Relaxed surfaces of Sr2RuAlO6 (Fm-3m)

Miller indices refer to the conventional cell with roughly a = 7.7 Å. A slab's termination, or an adsorbate's site, needn't be the most stable one. Unless it was free, the lattice is the bulk crystal's, which may come from another functional.

A (100) slab (4 Al, 24 O, 4 Ru and 8 Sr atoms), relaxed in r2SCAN with the first 20 atoms held:
40
Lattice="5.4447 0 0 0 5.4447 0 0 0 28.8759" pbc="T T F"
Ru 0 0 11.543
O 1.376 1.376 11.543
O 4.068 1.376 11.543
Al 2.722 2.722 11.543
O 1.376 4.068 11.543
O 4.068 4.068 11.543
O 2.722 2.722 13.44
O 0 0 13.489
Sr 2.722 0 13.465
Sr 0 2.722 13.465
Al 0 0 15.386
O 1.346 1.346 15.386
O 4.099 1.346 15.386
Ru 2.722 2.722 15.386
O 1.346 4.099 15.386
O 4.099 4.099 15.386
O 0 0 17.283
Sr 2.722 0 17.308
Sr 0 2.722 17.308
O 2.722 2.722 17.333
O 1.348 1.348 7.688
O 4.097 1.348 7.688
O 1.348 4.097 7.688
O 4.097 4.097 7.688
Al 0 0 7.803
Ru 2.722 2.722 7.75
Sr 2.722 0 9.527
Sr 0 2.722 9.527
O 0 0 9.608
O 2.722 2.722 9.615
Ru 0 0 19.249
O 1.375 1.375 19.242
O 4.07 1.375 19.242
O 1.375 4.07 19.242
O 4.07 4.07 19.242
Al 2.722 2.722 19.319
Sr 2.722 0 21.017
Sr 0 2.722 21.017
O 0 0 21.205
O 2.722 2.722 21.184

A (110) slab (4 Al, 24 O, 4 Ru and 8 Sr atoms), relaxed in r2SCAN:
40
Lattice="5.4447 0 0 0 7.6864 0 0 0 26.3195" pbc="T T F"
O 1.319 3.843 7.76
O 4.125 3.843 7.76
O 2.722 1.717 8.87
Ru 2.722 3.843 8.855
O 2.722 5.969 8.87
Sr 0 2.096 9.089
Sr 0 5.59 9.089
Al 2.722 0 9.359
O 1.301 0 10.356
O 4.144 0 10.356
O 1.345 3.843 10.448
O 4.099 3.843 10.448
Ru 0 0 11.821
O 0 1.938 11.804
Sr 2.722 2.007 11.795
Al 0 3.843 11.772
O 0 5.748 11.804
Sr 2.722 5.679 11.795
O 1.389 0 13.165
O 4.056 0 13.165
O 1.333 3.843 13.155
O 4.112 3.843 13.155
Al 2.722 0 14.547
Sr 0 1.836 14.524
O 2.722 1.905 14.515
Ru 2.722 3.843 14.499
O 2.722 5.781 14.515
Sr 0 5.85 14.524
O 1.377 0 15.872
O 4.068 0 15.872
O 1.421 3.843 15.964
O 4.023 3.843 15.964
Al 0 3.843 16.96
Sr 2.722 1.748 17.231
Sr 2.722 5.939 17.231
O 0 2.126 17.45
O 0 5.561 17.45
Ru 0 0 17.465
O 1.403 0 18.559
O 4.042 0 18.559

A (210) slab (6 Al, 36 O, 6 Ru and 12 Sr atoms), relaxed in r2SCAN:
60
Lattice="7.7 0 0 3.85 8.5967 0 0 0 25.749" pbc="T T F"
O 7.787 1.082 6.938
Sr 5.781 4.477 7.943
O 5.498 1.8 8.261
Ru 7.714 1.719 8.513
O 3.998 6.174 8.642
O 2.084 1.507 8.698
O 7.482 6.176 8.674
Al 3.824 1.862 8.876
O 7.663 3.441 9.249
Sr 9.541 7.574 9.199
O 3.833 3.524 9.379
Sr 5.78 7.73 9.549
O 7.485 0.672 10.048
Al 7.708 5.24 10.21
O 4.039 0.801 10.298
Ru 3.811 5.234 10.273
O 9.583 5.314 10.292
O 5.784 5.055 10.403
Sr 1.902 2.633 11.138
Sr 5.779 2.587 11.175
O 7.638 6.849 11.279
O 3.909 6.901 11.252
O 1.904 0.129 11.936
O 7.798 4.226 11.893
O 3.707 4.222 11.997
Al 3.85 8.54 12.089
O 9.651 8.501 12.134
Ru 7.715 8.574 12.085
O 7.633 1.682 12.759
Sr 5.759 5.994 12.892
Sr 9.631 6.01 12.862
O 3.908 1.725 12.994
O 5.739 3.503 13.619
Ru 7.676 3.43 13.668
Al 3.841 3.464 13.665
O 1.936 3.278 13.817
O 3.983 7.782 13.756
O 7.592 7.778 13.86
O 3.781 5.103 14.5
O 7.753 5.155 14.474
Sr 1.938 0.774 14.616
Sr 5.761 0.82 14.579
O 9.606 6.949 15.35
O 7.501 2.607 15.455
O 5.808 6.69 15.461
Ru 3.88 6.77 15.48
Al 7.683 6.764 15.543
O 4.056 2.735 15.705
Sr 9.611 4.274 16.205
O 3.858 8.48 16.373
O 7.728 8.563 16.503
Sr 5.85 4.43 16.556
Al 7.716 1.545 16.877
O 1.756 1.899 17.054
O 3.692 5.83 17.111
O 7.909 5.828 17.08
Ru 3.827 1.687 17.24
O 6.043 1.607 17.492
Sr 9.609 7.527 17.81
O 3.753 2.325 18.814

A (211) slab (8 Al, 48 O, 8 Ru and 16 Sr atoms), relaxed in r2SCAN:
80
Lattice="5.4447 0 0 0 13.3289 0 0 0 27.9766" pbc="T T F"
O 2.692 9.809 7.189
O 2.857 3.095 7.36
Sr 2.783 5.211 8.204
Ru 2.834 8.744 8.532
Sr 2.788 12.161 8.531
O 0.239 5.348 8.626
O 0.041 11.997 8.598
Al 2.785 2.099 8.694
O 4.246 7.691 8.934
O 1.454 1.018 9.152
O 4.107 1.025 9.191
O 1.423 7.902 9.42
Al 0.113 6.52 9.937
Sr 0.061 3.333 9.997
O 2.75 3.312 10.035
O 2.851 10.013 9.97
Ru 0.059 13.252 9.984
Sr 0.072 9.986 10.169
O 4.098 5.606 10.795
O 1.464 12.166 10.852
O 4.113 12.196 10.888
O 1.397 5.6 10.977
O 0.074 1.115 11.609
Ru 2.79 4.461 11.64
O 5.4 7.751 11.56
Sr 2.785 1.077 11.679
Sr 2.761 7.709 11.706
Al 2.782 11.111 11.679
O 1.452 3.285 12.424
O 4.201 3.321 12.37
O 1.444 9.957 12.357
O 4.115 9.992 12.38
Al 0.07 2.215 13.142
Sr 0.059 5.515 13.208
Ru 0.039 8.843 13.168
Sr 0.052 12.219 13.188
O 2.779 12.167 13.225
O 2.829 5.539 13.267
O 1.381 1.073 13.967
O 4.13 1.128 13.987
O 1.412 7.718 13.979
O 4.109 7.766 14.008
O 0.101 3.304 14.703
O 0.06 10.005 14.745
Ru 2.761 0 14.802
Sr 2.782 3.327 14.766
Al 2.792 6.628 14.829
Sr 2.774 9.952 14.783
O 1.473 5.524 15.594
O 4.169 5.555 15.554
O 1.399 12.175 15.595
O 4.173 12.219 15.607
Sr 0.039 1.133 16.265
Ru 0.069 4.381 16.332
Sr 0.062 7.765 16.292
Al 0.059 11.06 16.292
O 2.681 1.092 16.409
O 2.792 7.729 16.36
O 4.125 3.239 17
O 1.38 9.97 17.091
O 4.177 10.012 17.109
O 1.383 3.238 17.168
Sr 2.795 12.186 17.801
O 0.034 5.529 17.937
Al 2.835 2.322 18.035
Sr 2.786 5.51 17.972
Ru 2.782 8.92 17.987
O 0.125 12.159 17.999
O 4.142 0.94 18.554
O 1.396 7.81 18.788
O 4.188 7.831 18.807
O 1.52 1.153 19.031
O 2.955 3.496 19.345
Al 0.066 6.743 19.277
Ru 0.11 0.099 19.439
Sr 0.066 10.012 19.439
O 2.769 10.174 19.372
Sr 0.057 3.634 19.772
O 0.121 5.75 20.614
O 5.416 12.362 20.781
